Relaxed structures from a DFT study of Si on Ga's site at the extrinsic stacking fault on (0001) in GaN (P63mc)

They can include metastable forms and reference structures, such as a clean host or a free molecule. Learned potentials proposed many of the starting structures, and made any amorphous part.

A guest at one site (Ga131N132Si, charge +1), relaxed in r2SCAN:
264
Lattice="9.551 -5.5143 0 0 11.0286 0 0 0 28.5262" pbc="T T T"
N 4.776 -2.757 1.952
N 7.959 -2.757 1.952
N 0 0 1.951
N 3.184 0 1.952
N 6.368 0 1.952
N 1.592 2.757 1.951
N 4.776 2.757 1.952
N 7.96 2.757 1.952
N 0 5.514 1.952
N 3.184 5.514 1.952
N 6.368 5.514 1.952
N 1.592 8.271 1.952
Ga 6.367 -3.676 2.589
Ga 1.592 -0.919 2.587
Ga 4.776 -0.919 2.588
Ga 7.959 -0.919 2.589
Ga 0 1.838 2.587
Ga 3.184 1.838 2.587
Ga 6.368 1.838 2.589
Ga 1.592 4.595 2.588
Ga 4.776 4.596 2.589
Ga 7.959 4.595 2.588
Ga 0 7.352 2.589
Ga 3.184 7.352 2.589
N 6.367 -3.676 4.547
N 1.592 -0.919 4.546
N 4.776 -0.919 4.545
N 7.959 -0.918 4.547
N 0 1.838 4.546
N 3.184 1.838 4.546
N 6.369 1.838 4.547
N 1.592 4.595 4.545
N 4.776 4.596 4.547
N 7.96 4.595 4.546
N 0 7.352 4.547
N 3.184 7.352 4.547
Ga 4.775 -2.756 5.18
Ga 7.959 -2.757 5.178
Ga 0 0 5.177
Ga 3.184 0 5.177
Ga 6.366 0 5.18
Ga 1.592 2.757 5.177
Ga 4.776 2.757 5.178
Ga 7.96 2.758 5.18
Ga 0.001 5.513 5.18
Ga 3.183 5.513 5.18
Ga 6.369 5.514 5.18
Ga 1.592 8.271 5.178
N 4.774 -2.754 7.142
N 7.959 -2.757 7.138
N 0.002 0.001 7.139
N 3.182 0.001 7.139
N 6.364 0 7.142
N 1.592 2.755 7.139
N 4.777 2.758 7.138
N 7.962 2.761 7.142
N 0.002 5.511 7.142
N 3.182 5.511 7.142
N 6.372 5.514 7.142
N 1.592 8.27 7.138
Ga 6.366 -3.674 7.768
Ga 9.55 -3.675 7.764
Ga 4.77 -0.916 7.776
Ga 7.957 -0.918 7.768
Ga 3.186 1.839 7.764
Ga 6.37 1.84 7.768
Ga 1.592 4.589 7.776
Ga 4.778 4.596 7.768
Ga 7.965 4.598 7.776
Ga 0.001 7.35 7.768
Ga 3.183 7.35 7.768
Ga 1.592 10.108 7.764
N 6.362 -3.671 9.728
N 9.548 -3.674 9.73
N 4.757 -0.908 9.749
N 7.952 -0.917 9.728
N 3.188 1.84 9.73
N 6.373 1.844 9.728
N 1.592 4.574 9.749
N 4.784 4.597 9.728
N 7.979 4.606 9.749
N 0.003 7.345 9.728
N 3.182 7.345 9.728
N 1.592 10.106 9.73
Ga 7.951 -2.752 10.354
Ga 0.02 0.011 10.357
Ga 3.164 0.011 10.357
Ga 6.363 0.007 10.359
Ga 9.548 -0.007 10.359
Ga 1.592 2.735 10.357
Ga 4.785 2.762 10.354
Ga 7.968 2.758 10.359
Ga 3.188 5.507 10.359
Ga 6.373 5.521 10.359
Ga 1.592 8.261 10.354
Ga 4.768 8.272 10.359
N 7.956 -2.755 12.313
N 4.757 -2.741 12.317
N 6.344 0.008 12.317
N 4.78 2.759 12.313
N 7.979 2.774 12.317
N 0.005 5.49 12.317
N 3.179 5.49 12.317
N 6.392 5.522 12.317
N 1.592 8.267 12.313
N 0.136 0.078 12.371
N 3.049 0.078 12.371
N 1.592 2.601 12.371
Ga 7.97 -4.578 12.968
Ga 9.542 -1.856 12.968
Ga 6.36 -1.833 12.96
Si 1.592 0.919 12.96
Ga 4.765 0.936 12.968
Ga 7.96 0.919 12.958
Ga 3.193 3.658 12.968
Ga 6.376 3.681 12.96
Ga 1.592 6.424 12.96
Ga 4.776 6.433 12.958
Ga 0.02 9.192 12.968
Ga 3.164 9.191 12.968
N 1.592 0.919 14.744
N 3.186 -1.834 14.906
N 6.37 -1.84 14.907
N 4.773 0.915 14.906
N 7.96 0.919 14.904
N 0.005 3.676 14.906
N 3.179 3.676 14.906
N 6.365 3.675 14.907
N 9.549 3.681 14.906
N 1.592 6.436 14.907
N 4.776 6.433 14.904
N 7.962 6.429 14.906
Ga 9.544 -3.672 15.535
Ga 3.191 1.842 15.535
Ga 1.592 10.102 15.535
Ga 4.782 -0.923 15.56
Ga 7.959 -0.917 15.557
Ga 6.37 1.837 15.557
Ga 9.55 1.837 15.557
Ga 1.592 4.602 15.56
Ga 4.776 4.597 15.557
Ga 7.953 4.592 15.56
Ga 3.185 7.351 15.557
Ga 6.366 7.352 15.557
N 6.37 -3.679 17.5
N 1.592 -0.905 17.474
N 4.778 -0.92 17.502
N 7.963 -0.92 17.5
N 0.013 1.831 17.474
N 3.172 1.831 17.474
N 6.365 1.835 17.5
N 1.592 4.597 17.501
N 4.772 4.594 17.5
N 7.957 4.594 17.501
N -0.001 7.356 17.5
N 3.185 7.356 17.5
Ga 7.965 -2.76 18.145
Ga 3.186 -0.001 18.147
Ga 1.592 2.759 18.147
Ga 4.771 2.754 18.144
Ga 9.549 5.513 18.147
Ga 1.592 8.277 18.145
Ga 4.779 -2.758 18.155
Ga 6.37 -0.002 18.155
Ga 7.956 2.756 18.155
Ga 0.001 5.517 18.155
Ga 3.183 5.517 18.155
Ga 6.365 5.512 18.155
N 4.777 -2.758 20.097
N 7.963 -2.76 20.089
N 0.001 0 20.09
N 3.183 0 20.09
N 6.368 -0.001 20.097
N 1.592 2.756 20.09
N 4.772 2.755 20.089
N 7.958 2.757 20.097
N 0.001 5.515 20.097
N 3.183 5.515 20.097
N 6.367 5.513 20.097
N 1.592 8.276 20.089
Ga 6.37 -3.677 20.744
Ga 1.592 -0.918 20.745
Ga 4.776 -0.919 20.745
Ga 7.961 -0.921 20.744
Ga 0.002 1.837 20.745
Ga 3.182 1.837 20.745
Ga 6.366 1.837 20.744
Ga 1.592 4.595 20.745
Ga 4.774 4.594 20.744
Ga 7.96 4.595 20.745
Ga 0.001 7.354 20.744
Ga 3.183 7.354 20.744
N 6.368 -3.676 22.69
N 1.592 -0.919 22.69
N 4.775 -0.919 22.691
N 7.96 -0.92 22.69
N 0.001 1.838 22.69
N 3.183 1.838 22.69
N 6.367 1.838 22.69
N 1.592 4.594 22.691
N 4.776 4.594 22.69
N 7.96 4.595 22.691
N 0.001 7.353 22.69
N 3.183 7.353 22.69
Ga 4.776 -2.757 23.337
Ga 7.96 -2.758 23.338
Ga 0 0 23.339
Ga 3.184 0 23.339
Ga 6.368 0 23.337
Ga 1.592 2.757 23.339
Ga 4.775 2.757 23.338
Ga 7.959 2.757 23.337
Ga 0 5.514 23.337
Ga 3.184 5.514 23.337
Ga 6.368 5.514 23.337
Ga 1.592 8.272 23.339
N 4.776 -2.757 25.287
N 7.96 -2.758 25.287
N 0 0 25.287
N 3.184 0 25.287
N 6.368 0 25.287
N 1.592 2.757 25.287
N 4.775 2.757 25.287
N 7.959 2.757 25.287
N 0 5.514 25.287
N 3.184 5.514 25.287
N 6.367 5.514 25.287
N 1.592 8.271 25.287
Ga 6.368 -3.677 25.931
Ga 1.592 -0.919 25.931
Ga 4.776 -0.919 25.931
Ga 7.959 -0.919 25.931
Ga 0 1.838 25.931
Ga 3.184 1.838 25.931
Ga 6.368 1.838 25.931
Ga 1.592 4.595 25.931
Ga 4.776 4.595 25.931
Ga 7.959 4.595 25.931
Ga 0 7.352 25.931
Ga 3.184 7.352 25.931
N 6.368 -3.676 27.883
N 1.592 -0.919 27.883
N 4.776 -0.919 27.883
N 7.959 -0.919 27.883
N 0 1.838 27.883
N 3.184 1.838 27.883
N 6.368 1.838 27.883
N 1.592 4.595 27.883
N 4.776 4.595 27.883
N 7.959 4.595 27.883
N 0 7.352 27.883
N 3.184 7.352 27.883
Ga 4.776 -2.757 28.523
Ga 7.959 -2.757 28.523
Ga 0 0 28.523
Ga 3.184 0 28.523
Ga 6.368 0 28.523
Ga 1.592 2.757 28.523
Ga 4.776 2.757 28.523
Ga 7.959 2.757 28.523
Ga 0 5.514 28.523
Ga 3.184 5.514 28.523
Ga 6.368 5.514 28.523
Ga 1.592 8.271 28.523

A guest at one site (Ga131N132Si, charge +1), relaxed in r2SCAN:
264
Lattice="9.551 -5.5143 0 0 11.0286 0 0 0 28.5262" pbc="T T T"
Ga 3.184 -0.001 -0.003
Ga 1.592 2.757 -0.003
Ga 4.776 2.757 -0.003
N 4.776 -2.758 1.949
N 7.96 -2.758 1.949
N 0.001 -0.001 1.949
N 3.184 -0.001 1.949
N 6.368 -0.001 1.949
N 1.593 2.757 1.949
N 4.776 2.757 1.949
N 7.96 2.757 1.949
N 0.001 5.514 1.949
N 3.184 5.514 1.949
N 6.368 5.514 1.949
N 1.593 8.271 1.949
Ga 6.368 -3.677 2.589
Ga 1.593 -0.92 2.589
Ga 4.776 -0.92 2.589
Ga 7.96 -0.92 2.589
Ga 0.001 1.838 2.589
Ga 3.184 1.838 2.589
Ga 6.368 1.838 2.589
Ga 1.592 4.595 2.589
Ga 4.776 4.595 2.589
Ga 7.96 4.595 2.589
Ga 0.001 7.352 2.589
Ga 3.184 7.352 2.589
N 6.368 -3.677 4.544
N 1.593 -0.92 4.544
N 4.776 -0.92 4.544
N 7.96 -0.919 4.543
N 0.001 1.838 4.544
N 3.184 1.838 4.544
N 6.368 1.838 4.544
N 1.592 4.595 4.544
N 4.777 4.595 4.544
N 7.96 4.595 4.543
N 0.001 7.352 4.544
N 3.184 7.352 4.543
Ga 4.776 -2.758 5.18
Ga 7.96 -2.757 5.18
Ga 0.001 0 5.18
Ga 3.184 -0.001 5.18
Ga 6.368 0 5.18
Ga 1.592 2.757 5.18
Ga 4.776 2.757 5.18
Ga 7.96 2.757 5.18
Ga 0 5.513 5.18
Ga 3.184 5.514 5.18
Ga 6.369 5.513 5.18
Ga 1.593 8.271 5.18
N 7.96 -2.756 7.138
N 0.002 0 7.137
N 3.184 -0.001 7.139
N 6.367 0 7.137
N 1.592 2.757 7.138
N 4.776 2.757 7.139
N 7.96 2.758 7.138
N 0 5.513 7.138
N 3.184 5.513 7.137
N 6.369 5.513 7.138
N 1.594 8.271 7.138
N 4.775 8.271 7.138
Ga 6.368 -3.677 7.769
Ga 1.592 -0.92 7.771
Ga 4.777 -0.92 7.771
Ga 7.958 -0.918 7.772
Ga 0 1.838 7.771
Ga 3.184 1.838 7.77
Ga 6.369 1.838 7.771
Ga 1.592 4.595 7.771
Ga 4.777 4.595 7.771
Ga 7.962 4.596 7.772
Ga 3.184 7.349 7.772
Ga 0.001 7.352 7.769
N 6.368 -3.676 9.727
N 1.593 -0.921 9.732
N 4.776 -0.921 9.732
N 7.954 -0.916 9.735
N 0 1.839 9.732
N 3.185 1.838 9.732
N 6.369 1.839 9.732
N 1.591 4.595 9.732
N 4.778 4.595 9.732
N 7.967 4.599 9.735
N 3.185 7.345 9.735
N 0.001 7.352 9.727
Ga 7.957 -2.755 10.358
Ga 0.007 0.003 10.366
Ga 3.185 -0.002 10.356
Ga 6.362 0.003 10.366
Ga 9.549 0.002 10.358
Ga 1.591 2.758 10.356
Ga 4.778 2.758 10.356
Ga 7.964 2.759 10.358
Ga 3.185 5.507 10.367
Ga 6.372 5.516 10.358
Ga 1.593 8.267 10.358
Ga 4.777 8.267 10.358
N 7.954 -2.752 12.32
N 0.02 0.011 12.343
N 3.184 -0.004 12.324
N 6.349 0.011 12.343
N 9.544 0.002 12.32
N 1.589 2.759 12.324
N 4.78 2.759 12.324
N 7.966 2.762 12.32
N 3.184 5.492 12.343
N 6.376 5.517 12.32
N 1.594 8.263 12.32
N 4.775 8.263 12.32
Ga 9.543 -1.833 12.95
Ga 6.377 3.681 12.95
Ga 3.184 9.18 12.95
Ga 7.965 -4.588 12.955
Ga 6.36 -1.838 12.955
Ga 1.612 0.93 12.954
Ga 4.757 0.93 12.954
Ga 7.955 0.926 12.955
Ga 3.184 3.653 12.954
Ga 1.589 6.426 12.955
Ga 4.78 6.426 12.955
Ga 0.009 9.191 12.955
N 7.984 -4.587 14.913
N 6.349 -1.822 14.913
N 9.548 -1.836 14.908
N 7.936 0.927 14.913
N 6.372 3.678 14.908
N 1.597 6.408 14.913
N 4.772 6.408 14.913
N 0.02 9.207 14.913
N 3.184 9.186 14.908
N 1.728 0.997 14.968
N 4.641 0.997 14.968
N 3.184 3.52 14.968
Ga 6.368 -3.676 15.554
Ga 1.613 -0.918 15.563
Ga 4.756 -0.918 15.563
Ga 7.951 -0.914 15.555
Si 3.184 1.838 15.558
Ga 0.011 1.855 15.563
Ga 6.357 1.855 15.563
Ga 1.583 4.577 15.563
Ga 4.786 4.577 15.563
Ga 7.968 4.6 15.555
Ga 3.184 7.343 15.555
Ga 0.001 7.352 15.554
N 3.184 1.838 17.34
N 6.368 -3.677 17.5
N 1.591 -0.916 17.501
N 4.778 -0.916 17.502
N 7.962 -0.92 17.501
N 0.003 1.835 17.501
N 6.365 1.835 17.501
N 1.596 4.594 17.501
N 4.772 4.594 17.501
N 7.958 4.594 17.501
N 0.001 7.352 17.5
N 3.184 7.354 17.501
Ga 3.184 -0.008 18.133
Ga 1.586 2.761 18.133
Ga 4.783 2.761 18.133
Ga 7.958 -2.757 18.154
Ga 6.374 -0.004 18.156
Ga 7.962 2.757 18.154
Ga -0.001 5.516 18.154
Ga 3.184 5.52 18.156
Ga 6.369 5.516 18.154
Ga 9.546 5.511 18.156
Ga 1.592 8.269 18.154
Ga 4.777 8.269 18.154
N 4.776 -2.756 20.095
N 7.962 -2.758 20.095
N 3.184 0.012 20.07
N 6.369 -0.001 20.095
N 1.603 2.75 20.07
N 4.765 2.75 20.07
N 7.958 2.756 20.095
N 0.002 5.512 20.095
N 3.184 5.515 20.095
N 6.366 5.512 20.095
N 1.593 8.273 20.095
N -0.001 11.027 20.095
Ga 6.368 -3.677 20.747
Ga 1.593 -0.917 20.739
Ga 4.775 -0.917 20.739
Ga 7.961 -0.92 20.747
Ga 0.003 1.837 20.74
Ga 3.184 1.837 20.748
Ga 6.365 1.837 20.74
Ga 1.594 4.593 20.74
Ga 4.774 4.593 20.74
Ga 7.958 4.594 20.747
Ga 0.001 7.352 20.747
Ga 3.184 7.353 20.747
N 6.368 -3.677 22.689
N 1.595 -0.918 22.683
N 4.773 -0.918 22.683
N 7.959 -0.919 22.69
N 0.003 1.839 22.683
N 3.184 1.837 22.686
N 6.365 1.839 22.683
N 1.593 4.591 22.683
N 4.776 4.591 22.683
N 7.96 4.595 22.689
N 0.001 7.352 22.689
N 3.184 7.351 22.69
Ga 4.776 -2.757 23.337
Ga 7.961 -2.758 23.337
Ga 0.002 0 23.335
Ga 3.184 -0.001 23.339
Ga 6.366 0 23.335
Ga 1.592 2.756 23.339
Ga 4.776 2.757 23.339
Ga 7.959 2.756 23.337
Ga 0.001 5.513 23.337
Ga 3.184 5.512 23.335
Ga 6.367 5.513 23.337
Ga 1.593 8.272 23.337
N 4.776 -2.757 25.283
N 7.96 -2.759 25.283
N 0.001 -0.001 25.282
N 3.184 0 25.284
N 6.367 -0.001 25.282
N 1.593 2.756 25.284
N 4.776 2.756 25.284
N 7.959 2.756 25.283
N 0.001 5.513 25.283
N 3.184 5.513 25.282
N 6.367 5.513 25.283
N 1.592 8.271 25.283
Ga 6.368 -3.677 25.93
Ga 1.592 -0.92 25.931
Ga 4.776 -0.92 25.931
Ga 7.96 -0.92 25.929
Ga 0.001 1.837 25.931
Ga 3.184 1.837 25.932
Ga 6.368 1.837 25.931
Ga 1.593 4.595 25.931
Ga 4.776 4.595 25.931
Ga 7.96 4.594 25.929
Ga 0.001 7.352 25.93
Ga 3.184 7.352 25.929
N 6.368 -3.677 27.879
N 1.592 -0.92 27.88
N 4.776 -0.92 27.88
N 7.96 -0.92 27.879
N 0.001 1.837 27.88
N 3.184 1.837 27.88
N 6.368 1.837 27.88
N 1.593 4.595 27.88
N 4.776 4.595 27.88
N 7.96 4.595 27.879
N 0.001 7.352 27.879
N 3.184 7.352 27.879
Ga 4.776 -2.758 28.523
Ga 7.96 -2.758 28.523
Ga 0.001 -0.001 28.523
Ga 6.368 -0.001 28.523
Ga 7.96 2.757 28.523
Ga 0 5.514 28.523
Ga 3.184 5.514 28.523
Ga 6.368 5.514 28.523
Ga 1.592 8.271 28.523

A guest at one site (Ga131N132Si, charge +1), relaxed in r2SCAN:
264
Lattice="9.551 -5.5143 0 0 11.0286 0 0 0 28.5262" pbc="T T T"
N 4.775 -2.757 1.956
N 7.958 -2.757 1.953
N 0 0 1.953
N 3.184 0.001 1.953
N 6.367 0 1.955
N 1.592 2.757 1.953
N 4.775 2.757 1.956
N 7.959 2.756 1.953
N 0 5.514 1.956
N 3.183 5.514 1.955
N 6.366 5.515 1.953
N 1.591 8.271 1.953
Ga 6.368 -3.676 2.588
Ga 1.593 -0.92 2.583
Ga 4.775 -0.918 2.588
Ga 7.958 -0.92 2.588
Ga 0 1.84 2.582
Ga 3.183 1.838 2.588
Ga 6.368 1.838 2.588
Ga 1.592 4.595 2.588
Ga 4.776 4.596 2.588
Ga 7.957 4.594 2.583
Ga 0 7.353 2.588
Ga 3.183 7.352 2.588
N 1.593 -0.92 4.543
N 4.774 -0.917 4.55
N 7.958 -0.921 4.55
N 0 1.84 4.543
N 6.369 1.839 4.55
N 1.592 4.593 4.55
N 4.777 4.597 4.55
N 7.957 4.594 4.543
N 3.181 7.353 4.55
N 6.369 -3.677 4.551
N 3.182 1.837 4.551
N 0 7.354 4.551
Ga 4.775 -2.757 5.176
Ga 7.961 -2.759 5.18
Ga 0 0 5.156
Ga 3.181 -0.001 5.18
Ga 6.367 0 5.179
Ga 1.589 2.756 5.18
Ga 4.776 2.757 5.177
Ga 7.959 2.76 5.18
Ga 0 5.514 5.177
Ga 3.183 5.514 5.179
Ga 6.37 5.513 5.18
Ga 1.591 8.274 5.18
N 4.776 -2.758 7.136
N 7.968 -2.765 7.15
N 0 0 7.114
N 6.367 0 7.141
N 4.775 2.757 7.136
N 7.961 2.768 7.15
N 0 5.515 7.136
N 3.183 5.514 7.141
N 6.378 5.51 7.15
N 3.173 -0.004 7.15
N 1.583 2.75 7.15
N 1.59 8.283 7.15
Ga 6.365 -3.675 7.769
Ga 1.574 -0.909 7.763
Ga 4.773 -0.92 7.768
Ga 7.961 -0.921 7.768
Ga 0 1.817 7.763
Ga 3.186 1.84 7.769
Ga 6.367 1.841 7.768
Ga 1.59 4.594 7.768
Ga 4.778 4.594 7.768
Ga 7.977 4.606 7.763
Ga 0 7.349 7.769
Ga 3.183 7.355 7.768
N 6.364 -3.674 9.724
N 4.752 -0.913 9.725
N 7.966 -0.943 9.725
N 3.187 1.84 9.724
N 6.384 1.856 9.725
N 1.585 4.572 9.725
N 4.799 4.601 9.725
N 0 7.348 9.724
N 3.167 7.37 9.725
N 1.457 -0.841 9.773
N 0 1.682 9.773
N 8.094 4.673 9.773
Ga 4.769 -2.753 10.367
Ga 7.951 -2.774 10.371
Si 0 0 10.36
Ga 3.173 0.015 10.371
Ga 6.367 0 10.361
Ga 1.6 2.74 10.371
Ga 4.782 2.761 10.367
Ga 7.978 2.758 10.371
Ga 0 5.506 10.367
Ga 3.184 5.514 10.361
Ga 6.378 5.53 10.371
Ga 1.573 8.273 10.371
N 0 0 12.144
N 4.778 -2.759 12.314
N 7.965 -2.758 12.31
N 3.18 -0.005 12.31
N 6.367 0 12.308
N 1.586 2.757 12.31
N 4.772 2.755 12.314
N 7.956 2.762 12.31
N 0 5.517 12.314
N 3.183 5.514 12.308
N 6.37 5.51 12.31
N 1.594 8.276 12.31
Ga 7.953 -4.592 12.938
Ga 1.598 0.923 12.938
Ga 0 9.183 12.938
Ga 3.19 -1.842 12.966
Ga 6.367 -1.836 12.962
Ga 4.777 0.918 12.962
Ga 7.957 0.918 12.962
Ga 0 3.683 12.966
Ga 3.183 3.678 12.962
Ga 6.361 3.673 12.966
Ga 1.594 6.433 12.962
Ga 4.774 6.432 12.962
N 7.971 -4.603 14.878
N 3.186 -1.84 14.908
N 6.371 -1.839 14.905
N 1.579 0.912 14.877
N 4.772 0.916 14.905
N 7.958 0.923 14.905
N 0 3.679 14.908
N 3.179 3.675 14.905
N 6.365 3.675 14.908
N 1.593 6.437 14.905
N 4.778 6.43 14.905
N 0 9.205 14.878
Ga 6.373 -3.68 15.547
Ga 3.178 1.835 15.547
Ga 0 7.359 15.547
Ga 1.593 -0.92 15.55
Ga 4.778 -0.922 15.559
Ga 7.959 -0.916 15.559
Ga 0 1.84 15.55
Ga 6.364 1.837 15.559
Ga 1.591 4.599 15.559
Ga 4.772 4.593 15.559
Ga 7.957 4.594 15.55
Ga 3.187 7.351 15.559
N 6.372 -3.679 17.494
N 1.59 -0.919 17.495
N 4.776 -0.921 17.503
N 7.959 -0.918 17.503
N 0 1.837 17.495
N 3.178 1.835 17.494
N 6.365 1.837 17.503
N 1.591 4.597 17.503
N 4.774 4.594 17.503
N 7.96 4.596 17.495
N 0 7.358 17.494
N 3.185 7.352 17.503
Ga 4.779 -2.76 18.151
Ga 7.96 -2.757 18.151
Ga 0 0 18.15
Ga 3.183 -0.002 18.151
Ga 6.367 0 18.155
Ga 1.59 2.757 18.151
Ga 4.771 2.755 18.151
Ga 7.958 2.758 18.151
Ga 0 5.518 18.151
Ga 3.183 5.514 18.155
Ga 6.367 5.513 18.151
Ga 1.592 8.272 18.151
N 4.777 -2.758 20.098
N 7.959 -2.758 20.098
N 0 0 20.097
N 3.183 -0.001 20.098
N 6.367 0 20.101
N 1.591 2.757 20.098
N 4.773 2.756 20.098
N 7.959 2.757 20.098
N 0 5.516 20.098
N 3.183 5.514 20.101
N 6.367 5.514 20.098
N 1.592 8.272 20.098
Ga 6.368 -3.677 20.746
Ga 1.591 -0.919 20.745
Ga 4.775 -0.92 20.745
Ga 7.959 -0.919 20.745
Ga 0 1.838 20.745
Ga 3.182 1.837 20.746
Ga 6.366 1.838 20.745
Ga 1.591 4.595 20.745
Ga 4.775 4.594 20.745
Ga 7.959 4.595 20.745
Ga 0 7.353 20.746
Ga 3.184 7.353 20.745
N 6.367 -3.677 22.695
N 1.591 -0.919 22.695
N 4.775 -0.919 22.695
N 7.959 -0.919 22.695
N 0 1.838 22.695
N 3.183 1.838 22.695
N 6.367 1.838 22.695
N 1.591 4.595 22.695
N 4.775 4.595 22.695
N 7.959 4.595 22.695
N 0 7.353 22.695
N 3.183 7.352 22.695
Ga 4.775 -2.757 23.338
Ga 7.959 -2.757 23.338
Ga 0 0 23.338
Ga 3.183 0 23.338
Ga 6.367 0 23.338
Ga 1.591 2.757 23.338
Ga 4.775 2.757 23.338
Ga 7.959 2.757 23.338
Ga 0 5.514 23.338
Ga 3.183 5.514 23.338
Ga 6.367 5.514 23.338
Ga 1.591 8.271 23.338
N 4.775 -2.757 25.29
N 7.959 -2.757 25.291
N 0 0 25.291
N 3.183 0 25.291
N 6.367 0 25.29
N 1.591 2.757 25.291
N 4.775 2.757 25.29
N 7.959 2.757 25.291
N 0 5.514 25.29
N 3.183 5.514 25.29
N 6.367 5.514 25.291
N 1.591 8.271 25.291
Ga 6.367 -3.676 25.93
Ga 1.592 -0.919 25.93
Ga 4.775 -0.919 25.931
Ga 7.959 -0.919 25.931
Ga 0 1.838 25.93
Ga 3.183 1.838 25.93
Ga 6.367 1.838 25.931
Ga 1.591 4.595 25.931
Ga 4.775 4.595 25.931
Ga 7.959 4.595 25.93
Ga 0 7.352 25.93
Ga 3.183 7.352 25.931
N 6.367 -3.676 27.885
N 1.592 -0.919 27.886
N 4.775 -0.919 27.886
N 7.959 -0.919 27.886
N 0 1.838 27.886
N 3.184 1.838 27.885
N 6.367 1.838 27.886
N 1.591 4.596 27.886
N 4.775 4.595 27.886
N 7.959 4.595 27.886
N 0 7.352 27.886
N 3.184 7.352 27.886
Ga 4.775 -2.757 28.523
Ga 7.958 -2.757 28.521
Ga 0 0 28.521
Ga 3.184 0 28.521
Ga 6.367 0 28.523
Ga 1.592 2.757 28.521
Ga 4.775 2.757 28.523
Ga 7.959 2.756 28.521
Ga 0 5.514 28.523
Ga 3.183 5.514 28.523
Ga 6.366 5.515 28.521
Ga 1.591 8.271 28.521
